Relaxed structures from a DFT study of an adlayer of (CH3)3CN on Mo/N-terminated β-Mo2N(001)

They can include metastable forms and reference structures, such as a clean host or a free molecule. Learned potentials proposed many of the starting structures, and made any amorphous part.

A slab (C32H72Mo108N62), relaxed in rev-vdW-DF2 with the first 108 atoms held:
274
Lattice="12.7318 0 0 0 12.7318 0 0 0 30" pbc="T T F"
Mo 2.132 0 6
Mo 6.376 0 6
Mo 10.62 0 6
Mo 2.132 4.244 6
Mo 6.376 4.244 6
Mo 10.62 4.244 6
Mo 2.132 8.488 6
Mo 6.376 8.488 6
Mo 10.62 8.488 6
N 0.01 0 6.094
N 4.254 0 6.094
N 8.498 0 6.094
N 0.01 4.244 6.094
N 4.254 4.244 6.094
N 8.498 4.244 6.094
N 0.01 8.488 6.094
N 4.254 8.488 6.094
N 8.498 8.488 6.094
Mo 0.01 2.122 6.189
Mo 4.254 2.122 6.189
Mo 8.498 2.122 6.189
Mo 0.01 6.366 6.189
Mo 4.254 6.366 6.189
Mo 8.498 6.366 6.189
Mo 0.01 10.61 6.189
Mo 4.254 10.61 6.189
Mo 8.498 10.61 6.189
Mo 2.132 2.122 7.997
Mo 6.376 2.122 7.997
Mo 10.62 2.122 7.997
Mo 2.132 6.366 7.997
Mo 6.376 6.366 7.997
Mo 10.62 6.366 7.997
Mo 2.132 10.61 7.997
Mo 6.376 10.61 7.997
Mo 10.62 10.61 7.997
N 2.132 0 8.091
N 6.376 0 8.091
N 10.62 0 8.091
N 2.132 4.244 8.091
N 6.376 4.244 8.091
N 10.62 4.244 8.091
N 2.132 8.488 8.091
N 6.376 8.488 8.091
N 10.62 8.488 8.091
Mo 0.01 0 8.185
Mo 4.254 0 8.185
Mo 8.498 0 8.185
Mo 0.01 4.244 8.185
Mo 4.254 4.244 8.185
Mo 8.498 4.244 8.185
Mo 0.01 8.488 8.185
Mo 4.254 8.488 8.185
Mo 8.498 8.488 8.185
Mo 0.01 2.122 9.993
Mo 4.254 2.122 9.993
Mo 8.498 2.122 9.993
Mo 0.01 6.366 9.993
Mo 4.254 6.366 9.993
Mo 8.498 6.366 9.993
Mo 0.01 10.61 9.993
Mo 4.254 10.61 9.993
Mo 8.498 10.61 9.993
N 2.132 2.122 10.088
N 6.376 2.122 10.088
N 10.62 2.122 10.088
N 2.132 6.366 10.088
N 6.376 6.366 10.088
N 10.62 6.366 10.088
N 2.132 10.61 10.088
N 6.376 10.61 10.088
N 10.62 10.61 10.088
Mo 2.132 0 10.182
Mo 6.376 0 10.182
Mo 10.62 0 10.182
Mo 2.132 4.244 10.182
Mo 6.376 4.244 10.182
Mo 10.62 4.244 10.182
Mo 2.132 8.488 10.182
Mo 6.376 8.488 10.182
Mo 10.62 8.488 10.182
Mo 0.01 0 11.99
Mo 4.254 0 11.99
Mo 8.498 0 11.99
Mo 0.01 4.244 11.99
Mo 4.254 4.244 11.99
Mo 8.498 4.244 11.99
Mo 0.01 8.488 11.99
Mo 4.254 8.488 11.99
Mo 8.498 8.488 11.99
N 0.01 2.122 12.084
N 4.254 2.122 12.084
N 8.498 2.122 12.084
N 0.01 6.366 12.084
N 4.254 6.366 12.084
N 8.498 6.366 12.084
N 0.01 10.61 12.084
N 4.254 10.61 12.084
N 8.498 10.61 12.084
Mo 2.132 2.122 12.178
Mo 6.376 2.122 12.178
Mo 10.62 2.122 12.178
Mo 2.132 6.366 12.178
Mo 6.376 6.366 12.178
Mo 10.62 6.366 12.178
Mo 2.132 10.61 12.178
Mo 6.376 10.61 12.178
Mo 10.62 10.61 12.178
N 4.243 0.001 14.04
N 8.533 8.497 13.988
Mo 2.119 12.73 13.956
N 8.501 12.711 14.04
Mo 10.621 12.705 13.977
Mo 6.395 0.004 14.144
N 0.041 4.247 14.06
N 8.52 4.249 14.095
Mo 10.635 4.241 14.122
N 4.279 4.268 14.089
Mo 4.328 6.429 14.124
N 0.037 8.497 14.057
Mo 6.38 8.5 14.117
Mo 10.637 8.502 14.056
N 12.726 12.727 14.073
Mo 0.069 2.12 14.214
Mo 4.171 2.134 14.164
Mo 8.576 2.206 14.215
Mo 6.397 4.232 14.177
Mo 2.156 4.26 14.201
Mo 8.525 6.299 14.212
Mo 12.717 6.369 14.177
N 4.256 8.471 14.155
Mo 4.252 10.547 14.216
Mo 0.048 10.592 14.217
Mo 8.504 10.628 14.239
Mo 2.132 8.476 14.287
Mo 2.157 2.087 15.907
Mo 10.571 6.295 15.917
Mo 6.457 6.373 15.927
Mo 6.233 10.633 15.909
N 2.186 0.019 16.034
Mo 4.39 0.153 16.044
Mo 6.313 2.156 16.015
Mo 10.49 2.158 15.956
Mo 8.344 8.415 15.975
Mo 2.27 10.668 15.96
Mo 8.525 0.291 16.072
Mo 12.711 4.474 16.059
Mo 0.007 8.221 16.082
N 10.558 8.38 16.12
N 10.618 12.678 16.07
Mo 4.25 3.909 16.159
Mo 2.02 6.364 16.156
N 6.169 8.535 16.204
N 2.058 4.16 16.324
N 10.519 4.228 16.269
N 6.569 4.255 16.285
Mo 10.45 10.525 16.29
Mo 12.688 12.617 16.26
N 6.485 12.712 16.27
N 2.306 8.583 16.396
N 4.205 6.076 16.453
Mo 4.298 9.15 17.105
N 4.619 2.024 17.23
Mo 8.427 3.854 17.158
N 0.25 6.362 17.278
N 9.171 1.868 17.55
H 7.513 8.915 17.746
H 6.739 6.16 17.9
N 9.803 10.348 17.947
H 4.331 12.075 17.907
C 4.464 6.039 17.961
N 0.099 12.333 17.998
H 9.036 7.877 18.094
H 2.154 1.277 18.216
H 3.613 4.02 18.188
H 5.452 4.104 18.331
H 10.593 5.61 18.339
H 7.457 11.346 18.292
H 2.397 6.072 18.437
C 5.812 6.608 18.378
H 5.854 7.695 18.396
H 1.924 10.413 18.412
H 2.49 12.101 18.421
C 4.498 4.615 18.497
C 8.295 8.601 18.475
H 11.015 12.707 18.54
H 5.842 0.013 18.604
C 4.75 0.085 18.646
C 4.323 1.55 18.617
H 11.609 2.144 18.621
H 12.651 4.01 18.577
H 10.903 7.382 18.562
H 3.118 7.7 18.562
H 9.328 12.226 18.564
C 12.681 6.199 18.729
C 3.301 6.638 18.721
C 9.591 1.554 18.946
N 8.275 4.403 18.89
C 11.179 6.367 18.892
N 4.423 9.46 18.892
H 12.485 9.828 18.857
C 10.063 0.132 19.042
C 2.844 1.731 18.954
H 1.031 8.073 19.017
C 8.912 9.883 19
C 1.953 11.354 18.997
H 2.576 2.791 19.056
H 10.578 3.497 19.147
H 1.443 4.659 19.215
C 0.354 4.798 19.216
H 7.715 8.091 19.238
C 7.718 10.832 19.233
C 10.787 2.436 19.298
C 0.529 11.809 19.261
H 7.645 0.853 19.445
H 6.067 2.575 19.4
H 6.005 6.241 19.39
H 6.843 10.24 19.518
H 4.355 4.674 19.583
C 0.585 7.28 19.63
H 4.398 12.366 19.569
C 12.443 10.586 19.653
C 8.362 1.582 19.847
C 5.13 2.164 19.778
H 7.874 2.545 19.841
H 3.444 6.479 19.8
H 9.057 6.71 19.826
H 11.405 10.87 19.785
H 2.634 1.258 19.923
H 2.499 11.147 19.917
H 10.915 6.274 19.953
H 7.91 11.581 20.009
H 0.616 1.129 20.076
H 10.149 12.572 20.1
H 12.724 4.623 20.243
H 11.136 2.278 20.329
H 4.58 2.933 20.329
H 1.357 6.865 20.285
H 12.564 7.749 20.279
H 10.4 8.892 20.293
H 2.205 9.22 20.322
C 0.419 0.107 20.413
C 8.277 4.747 20.367
H 7.394 6.74 20.44
C 4.411 9.434 20.387
C 9.552 9.586 20.372
H 5.385 1.378 20.508
C 8.372 6.269 20.541
H 6.088 4.648 20.566
H 5.224 7.413 20.645
H 0.096 10.16 20.596
H 6.471 8.694 20.681
H 5.66 11.246 20.721
H 12.14 0.09 20.841
H 8.603 1.284 20.881
H 10.416 4.553 20.913
H 9.883 10.501 20.879
C 5.443 8.436 20.958
C 3.044 8.972 20.97
H 8.785 9.12 21.011
C 6.984 4.349 21.118
H 3.03 7.89 21.141
C 4.751 10.773 21.103
H 3.925 11.494 21.069
C 9.435 4.188 21.233
H 1.128 12.581 21.217
H 9.461 3.1 21.278
H 6.919 3.279 21.343
H 8.731 6.503 21.555
H 2.876 9.454 21.946
H 6.979 4.887 22.079
H 5.381 8.459 22.057
H 4.914 10.547 22.167
H 9.265 4.554 22.257

A slab (C32H72Mo108N62), relaxed in rev-vdW-DF2 with the first 108 atoms held:
274
Lattice="12.7318 0 0 0 12.7318 0 0 0 30" pbc="T T F"
Mo 2.132 0 6
Mo 6.376 0 6
Mo 10.62 0 6
Mo 2.132 4.244 6
Mo 6.376 4.244 6
Mo 10.62 4.244 6
Mo 2.132 8.488 6
Mo 6.376 8.488 6
Mo 10.62 8.488 6
N 0.01 0 6.094
N 4.254 0 6.094
N 8.498 0 6.094
N 0.01 4.244 6.094
N 4.254 4.244 6.094
N 8.498 4.244 6.094
N 0.01 8.488 6.094
N 4.254 8.488 6.094
N 8.498 8.488 6.094
Mo 0.01 2.122 6.189
Mo 4.254 2.122 6.189
Mo 8.498 2.122 6.189
Mo 0.01 6.366 6.189
Mo 4.254 6.366 6.189
Mo 8.498 6.366 6.189
Mo 0.01 10.61 6.189
Mo 4.254 10.61 6.189
Mo 8.498 10.61 6.189
Mo 2.132 2.122 7.997
Mo 6.376 2.122 7.997
Mo 10.62 2.122 7.997
Mo 2.132 6.366 7.997
Mo 6.376 6.366 7.997
Mo 10.62 6.366 7.997
Mo 2.132 10.61 7.997
Mo 6.376 10.61 7.997
Mo 10.62 10.61 7.997
N 2.132 0 8.091
N 6.376 0 8.091
N 10.62 0 8.091
N 2.132 4.244 8.091
N 6.376 4.244 8.091
N 10.62 4.244 8.091
N 2.132 8.488 8.091
N 6.376 8.488 8.091
N 10.62 8.488 8.091
Mo 0.01 0 8.185
Mo 4.254 0 8.185
Mo 8.498 0 8.185
Mo 0.01 4.244 8.185
Mo 4.254 4.244 8.185
Mo 8.498 4.244 8.185
Mo 0.01 8.488 8.185
Mo 4.254 8.488 8.185
Mo 8.498 8.488 8.185
Mo 0.01 2.122 9.993
Mo 4.254 2.122 9.993
Mo 8.498 2.122 9.993
Mo 0.01 6.366 9.993
Mo 4.254 6.366 9.993
Mo 8.498 6.366 9.993
Mo 0.01 10.61 9.993
Mo 4.254 10.61 9.993
Mo 8.498 10.61 9.993
N 2.132 2.122 10.088
N 6.376 2.122 10.088
N 10.62 2.122 10.088
N 2.132 6.366 10.088
N 6.376 6.366 10.088
N 10.62 6.366 10.088
N 2.132 10.61 10.088
N 6.376 10.61 10.088
N 10.62 10.61 10.088
Mo 2.132 0 10.182
Mo 6.376 0 10.182
Mo 10.62 0 10.182
Mo 2.132 4.244 10.182
Mo 6.376 4.244 10.182
Mo 10.62 4.244 10.182
Mo 2.132 8.488 10.182
Mo 6.376 8.488 10.182
Mo 10.62 8.488 10.182
Mo 0.01 0 11.99
Mo 4.254 0 11.99
Mo 8.498 0 11.99
Mo 0.01 4.244 11.99
Mo 4.254 4.244 11.99
Mo 8.498 4.244 11.99
Mo 0.01 8.488 11.99
Mo 4.254 8.488 11.99
Mo 8.498 8.488 11.99
N 0.01 2.122 12.084
N 4.254 2.122 12.084
N 8.498 2.122 12.084
N 0.01 6.366 12.084
N 4.254 6.366 12.084
N 8.498 6.366 12.084
N 0.01 10.61 12.084
N 4.254 10.61 12.084
N 8.498 10.61 12.084
Mo 2.132 2.122 12.178
Mo 6.376 2.122 12.178
Mo 10.62 2.122 12.178
Mo 2.132 6.366 12.178
Mo 6.376 6.366 12.178
Mo 10.62 6.366 12.178
Mo 2.132 10.61 12.178
Mo 6.376 10.61 12.178
Mo 10.62 10.61 12.178
N 4.268 0.011 14.036
N 0.023 4.223 14.037
N 8.488 4.251 14.034
N 0.003 8.475 14.046
N 8.487 8.5 14.031
Mo 10.62 8.513 14.018
N 8.525 12.729 14.046
Mo 6.382 0.017 14.089
Mo 8.593 2.112 14.138
Mo 10.627 4.204 14.096
N 4.249 4.29 14.091
Mo 12.665 6.343 14.144
Mo 4.332 6.433 14.123
N 0.013 12.697 14.13
Mo 0.003 2.084 14.22
Mo 4.18 2.124 14.152
Mo 2.155 4.243 14.157
Mo 6.346 4.237 14.174
Mo 8.488 6.387 14.196
Mo 2.161 8.461 14.194
N 4.258 8.499 14.172
Mo 6.386 8.49 14.161
Mo 4.287 10.592 14.227
Mo 8.58 10.641 14.227
Mo 2.115 12.699 14.163
Mo 10.655 12.722 14.25
Mo 0.044 10.588 14.271
Mo 1.991 2.102 15.926
Mo 10.582 6.369 15.86
Mo 4.157 0.204 16.046
Mo 10.501 2.152 16.01
Mo 8.447 4.073 16.016
Mo 12.73 4.452 16.037
Mo 6.464 6.392 15.985
Mo 0.214 8.166 16.036
N 10.691 8.426 16.047
Mo 6.323 10.648 15.954
Mo 2.149 10.707 16.02
Mo 8.556 0.237 16.052
Mo 6.455 2.088 16.115
Mo 2.046 6.301 16.052
Mo 8.438 8.653 16.11
Mo 4.27 3.787 16.175
N 10.596 4.27 16.187
Mo 10.389 10.564 16.213
N 6.374 12.683 16.181
N 1.965 0.078 16.268
N 2.101 4.159 16.276
N 6.374 4.287 16.269
N 2.372 8.506 16.258
N 6.243 8.52 16.28
N 10.618 0.05 16.396
N 4.217 5.978 16.522
N 12.618 11.041 16.667
Mo 12.587 0.513 17.015
Mo 4.254 9.116 16.969
N 8.416 2.233 17.211
N 4.76 2.001 17.328
N 0.267 6.301 17.262
N 9.131 9.701 17.691
H 3.807 12.155 17.836
H 10.35 5.609 17.904
H 2.414 2.552 18.036
H 12.35 3.732 17.953
C 4.413 5.969 18.043
H 6.662 6.018 17.954
H 1.125 8.52 17.993
H 11.991 8.553 17.954
H 2.425 10.56 17.982
C 0.163 10.524 18.067
H 6.455 9.858 18.185
C 0.196 9.026 18.303
H 7.339 11.435 18.25
H 5.169 3.923 18.354
H 5.861 7.604 18.41
H 3.373 4.109 18.47
H 2.34 6.03 18.465
C 5.78 6.518 18.461
H 10.745 7.28 18.455
H 3.066 7.656 18.493
C 1.533 11.01 18.52
H 10.12 3.804 18.631
C 4.347 4.575 18.648
C 12.44 5.914 18.605
C 10.937 6.213 18.628
H 1.629 12.09 18.553
H 5.436 12.39 18.57
C 4.395 12.72 18.608
C 4.269 1.505 18.655
H 10.712 2.131 18.73
C 8.531 2.376 18.695
C 12.717 4.427 18.749
C 3.234 6.611 18.744
H 10.924 10.198 18.741
N 12.639 0.908 18.784
C 2.799 1.898 18.843
H 7.936 4.451 18.836
H 7.897 7.683 18.848
N 4.188 9.438 18.756
C 7.135 10.49 18.777
H 8.957 0.294 18.865
H 7.234 0.674 18.933
H 2.133 1.041 18.88
H 6.589 3.293 18.855
H 1.059 4.246 18.887
H 11.376 11.9 18.887
C 8.473 9.8 19.013
C 11.741 10.882 18.989
C 9.931 2.825 19.079
C 7.601 3.468 19.212
C 8.221 1.007 19.273
H 0.159 8.872 19.383
H 6.009 6.212 19.494
H 1.76 10.599 19.506
H 3.925 12.297 19.491
H 12.177 4.056 19.615
H 10.488 5.96 19.604
C 8.384 8.361 19.558
H 4.428 4.698 19.74
H 9.409 8.003 19.708
H 6.598 10.731 19.703
H 2.656 2.477 19.765
H 3.358 6.525 19.834
H 2.061 8.522 19.946
H 9.476 11.571 19.881
H 6.01 1.525 20.041
C 4.975 1.864 19.998
C 0.225 6.511 19.955
H 1.29 6.73 19.969
H 12.025 10.69 20.034
H 10.009 2.931 20.174
C 9.14 10.579 20.173
H 10.436 0.705 20.262
C 12.629 0.927 20.3
H 4.936 2.919 20.275
H 7.596 3.503 20.315
H 12.401 7.403 20.266
C 4.071 9.402 20.252
H 8.258 0.967 20.375
H 0.996 2.849 20.492
H 7.889 8.312 20.538
H 6.136 8.749 20.502
H 4.961 7.423 20.603
H 9.983 10.031 20.612
H 1.989 0.307 20.723
H 0.044 5.756 20.737
H 0.818 11.692 20.72
H 4.425 1.313 20.781
C 2.684 8.886 20.757
H 5.21 11.249 20.787
C 11.274 0.475 20.916
C 0.158 2.314 20.937
H 11.994 2.94 20.905
C 5.142 8.47 20.85
H 3.428 11.424 20.865
C 0.961 0.013 20.963
C 4.268 10.738 21.016
H 8.387 10.701 20.97
H 11.253 12.139 21.146
H 2.126 9.676 21.283
H 2.815 8.061 21.474
H 11.115 1.013 21.864
H 5.121 8.556 21.947
H 0.385 2.155 22.002
H 0.837 0.11 22.052
H 4.271 10.495 22.09

A slab (C36H81Mo108N63), relaxed in rev-vdW-DF2 with the first 108 atoms held:
288
Lattice="12.7318 0 0 0 12.7318 0 0 0 30" pbc="T T F"
Mo 2.132 0 6
Mo 6.376 0 6
Mo 10.62 0 6
Mo 2.132 4.244 6
Mo 6.376 4.244 6
Mo 10.62 4.244 6
Mo 2.132 8.488 6
Mo 6.376 8.488 6
Mo 10.62 8.488 6
N 0.01 0 6.094
N 4.254 0 6.094
N 8.498 0 6.094
N 0.01 4.244 6.094
N 4.254 4.244 6.094
N 8.498 4.244 6.094
N 0.01 8.488 6.094
N 4.254 8.488 6.094
N 8.498 8.488 6.094
Mo 0.01 2.122 6.189
Mo 4.254 2.122 6.189
Mo 8.498 2.122 6.189
Mo 0.01 6.366 6.189
Mo 4.254 6.366 6.189
Mo 8.498 6.366 6.189
Mo 0.01 10.61 6.189
Mo 4.254 10.61 6.189
Mo 8.498 10.61 6.189
Mo 2.132 2.122 7.997
Mo 6.376 2.122 7.997
Mo 10.62 2.122 7.997
Mo 2.132 6.366 7.997
Mo 6.376 6.366 7.997
Mo 10.62 6.366 7.997
Mo 2.132 10.61 7.997
Mo 6.376 10.61 7.997
Mo 10.62 10.61 7.997
N 2.132 0 8.091
N 6.376 0 8.091
N 10.62 0 8.091
N 2.132 4.244 8.091
N 6.376 4.244 8.091
N 10.62 4.244 8.091
N 2.132 8.488 8.091
N 6.376 8.488 8.091
N 10.62 8.488 8.091
Mo 0.01 0 8.185
Mo 4.254 0 8.185
Mo 8.498 0 8.185
Mo 0.01 4.244 8.185
Mo 4.254 4.244 8.185
Mo 8.498 4.244 8.185
Mo 0.01 8.488 8.185
Mo 4.254 8.488 8.185
Mo 8.498 8.488 8.185
Mo 0.01 2.122 9.993
Mo 4.254 2.122 9.993
Mo 8.498 2.122 9.993
Mo 0.01 6.366 9.993
Mo 4.254 6.366 9.993
Mo 8.498 6.366 9.993
Mo 0.01 10.61 9.993
Mo 4.254 10.61 9.993
Mo 8.498 10.61 9.993
N 2.132 2.122 10.088
N 6.376 2.122 10.088
N 10.62 2.122 10.088
N 2.132 6.366 10.088
N 6.376 6.366 10.088
N 10.62 6.366 10.088
N 2.132 10.61 10.088
N 6.376 10.61 10.088
N 10.62 10.61 10.088
Mo 2.132 0 10.182
Mo 6.376 0 10.182
Mo 10.62 0 10.182
Mo 2.132 4.244 10.182
Mo 6.376 4.244 10.182
Mo 10.62 4.244 10.182
Mo 2.132 8.488 10.182
Mo 6.376 8.488 10.182
Mo 10.62 8.488 10.182
Mo 0.01 0 11.99
Mo 4.254 0 11.99
Mo 8.498 0 11.99
Mo 0.01 4.244 11.99
Mo 4.254 4.244 11.99
Mo 8.498 4.244 11.99
Mo 0.01 8.488 11.99
Mo 4.254 8.488 11.99
Mo 8.498 8.488 11.99
N 0.01 2.122 12.084
N 4.254 2.122 12.084
N 8.498 2.122 12.084
N 0.01 6.366 12.084
N 4.254 6.366 12.084
N 8.498 6.366 12.084
N 0.01 10.61 12.084
N 4.254 10.61 12.084
N 8.498 10.61 12.084
Mo 2.132 2.122 12.178
Mo 6.376 2.122 12.178
Mo 10.62 2.122 12.178
Mo 2.132 6.366 12.178
Mo 6.376 6.366 12.178
Mo 10.62 6.366 12.178
Mo 2.132 10.61 12.178
Mo 6.376 10.61 12.178
Mo 10.62 10.61 12.178
N 0.015 4.248 13.996
N 0.021 8.47 14.032
N 8.518 8.485 14.004
Mo 10.634 8.477 14.046
N 4.274 12.73 14.05
N 8.518 12.695 14.02
Mo 6.394 0.017 14.088
Mo 4.197 2.126 14.139
Mo 8.555 2.181 14.112
N 4.244 4.248 14.08
N 8.503 4.245 14.129
Mo 2.126 4.267 14.073
Mo 4.355 6.36 14.143
N 4.244 8.473 14.102
Mo 0.1 10.659 14.112
Mo 0.042 2.073 14.24
Mo 10.63 4.232 14.18
Mo 8.561 6.32 14.222
Mo 12.729 6.364 14.233
Mo 2.156 8.485 14.205
Mo 6.369 8.46 14.193
Mo 4.312 10.577 14.232
Mo 8.471 10.589 14.235
N 0.018 12.723 14.154
Mo 2.158 12.71 14.229
Mo 10.636 12.706 14.183
Mo 6.388 4.226 14.251
Mo 1.984 2.161 15.944
Mo 6.103 10.627 15.949
Mo 8.611 0.256 16.001
Mo 10.551 2.212 16.043
Mo 12.641 4.216 16.011
Mo 10.439 6.384 15.964
Mo 8.306 8.414 16.011
Mo 0.116 8.761 16.027
Mo 4.224 0.291 16.082
Mo 6.432 2.106 16.107
Mo 4.451 3.932 16.113
Mo 5.911 6.432 16.075
N 10.583 8.446 16.145
Mo 2.06 10.744 16.103
N 2.114 4.251 16.162
N 6.388 12.691 16.185
N 1.968 0.12 16.314
N 10.721 0.054 16.278
N 10.451 4.317 16.294
N 6.537 4.398 16.339
N 2.229 8.581 16.288
N 6.167 8.573 16.317
Mo 10.43 10.525 16.395
Mo 1.995 6.38 16.49
Mo 12.627 0.449 17.074
N 8.465 2.202 17.073
Mo 8.462 4.695 17.104
N 12.708 10.75 17.093
Mo 4.153 9.002 17.23
N 4.738 2.126 17.342
N 4.094 6.852 17.274
H 11.798 4.343 17.816
H 11.323 6.904 17.941
H 7.633 8.383 17.852
N 9.555 10.457 17.947
H 7.06 11 17.938
H 3.738 12.337 17.872
H 2.045 1.71 17.957
H 3.621 4.45 18
N 1.085 6.251 18.017
H 8.217 12.5 18.043
H 12.616 8.304 18.071
H 2.496 10.733 18.108
H 10.895 2.149 18.158
H 5.464 4.374 18.219
H 6.607 6.42 18.248
H 0.773 3.793 18.318
H 9.407 7.978 18.288
H 1.649 8.586 18.383
H 9.987 12.721 18.366
C 8.774 1.822 18.487
C 0.365 10.385 18.508
C 8.983 0.328 18.619
C 12.593 4.334 18.595
C 4.511 4.789 18.574
C 4.46 6.301 18.611
C 8.474 8.469 18.584
C 0.637 8.893 18.637
C 4.29 0.183 18.66
C 4.172 1.697 18.655
C 2.714 2.115 18.745
H 1.608 12.174 18.75
H 5.338 12.594 18.675
C 10.078 2.482 18.845
H 2.602 3.2 18.803
H 10.015 3.567 18.818
C 1.675 11.09 18.79
N 12.613 0.761 18.868
N 8.427 5.043 18.887
C 5.846 6.816 18.946
H 5.875 7.903 18.919
C 7.282 10.603 18.946
H 6.777 1.451 18.97
C 0.129 5.772 19.006
C 11.511 6.513 18.959
N 4.176 9.376 19.01
C 8.665 9.927 18.964
H 7.246 3.143 19.212
H 10.695 5.824 19.199
H 6.496 9.884 19.182
C 7.573 2.111 19.338
H 11.233 9.836 19.274
H 12.092 3.767 19.372
H 8.036 7.89 19.389
H 11.5 11.574 19.389
H 2.608 5.868 19.508
C 11.975 10.602 19.493
H 3.782 12.513 19.533
H 8.761 0.011 19.648
H 2.27 1.69 19.645
H 4.329 4.382 19.572
H 11.464 7.369 19.646
H 3.027 7.569 19.647
C 3.424 6.56 19.687
H 0.436 8.562 19.665
H 2.1 10.782 19.746
H 7.212 11.44 19.651
H 10.445 2.154 19.817
H 6.169 6.478 19.93
C 4.77 2.139 20.046
H 5.509 2.925 19.979
H 10.481 0.35 20.437
C 12.647 0.878 20.388
H 7.741 1.884 20.403
H 0.957 2.845 20.428
H 6.244 4.667 20.354
C 8.418 5.122 20.405
C 9.165 10.007 20.43
C 0.578 5.805 20.489
H 9.554 7.022 20.544
C 4.234 9.527 20.528
H 12.319 10.44 20.527
H 5.367 11.427 20.484
H 5.249 1.287 20.551
H 2.027 9.166 20.648
H 9.973 9.298 20.649
H 3.966 2.494 20.71
H 1.359 5.069 20.72
H 3.83 6.338 20.687
H 9.507 11.016 20.689
H 2.053 0.363 20.798
H 10.518 4.513 20.77
H 0.934 6.799 20.789
C 0.138 2.319 20.919
H 11.96 2.922 20.859
H 7.811 7.189 20.911
H 6.349 8.949 20.874
H 3.647 11.606 20.948
H 9.335 3.187 20.953
C 8.684 6.534 20.987
C 4.532 10.966 21.012
H 0.935 11.723 20.961
C 1.04 0.066 21.093
C 11.338 0.394 21.105
C 9.502 4.254 21.093
C 7.076 4.653 21.056
H 12.432 5.558 21.108
H 5.194 7.616 21.112
H 8.321 9.755 21.09
C 5.343 8.688 21.218
C 2.915 9.125 21.28
H 7.155 3.639 21.464
H 11.463 12.133 21.55
H 2.974 8.115 21.7
H 11.093 1.088 21.924
H 6.817 5.32 21.893
H 0.379 2.246 21.99
H 8.876 6.418 22.065
H 2.758 9.819 22.12
H 4.791 10.915 22.08
H 0.945 0.268 22.17
H 9.438 4.451 22.173
H 5.295 8.917 22.294
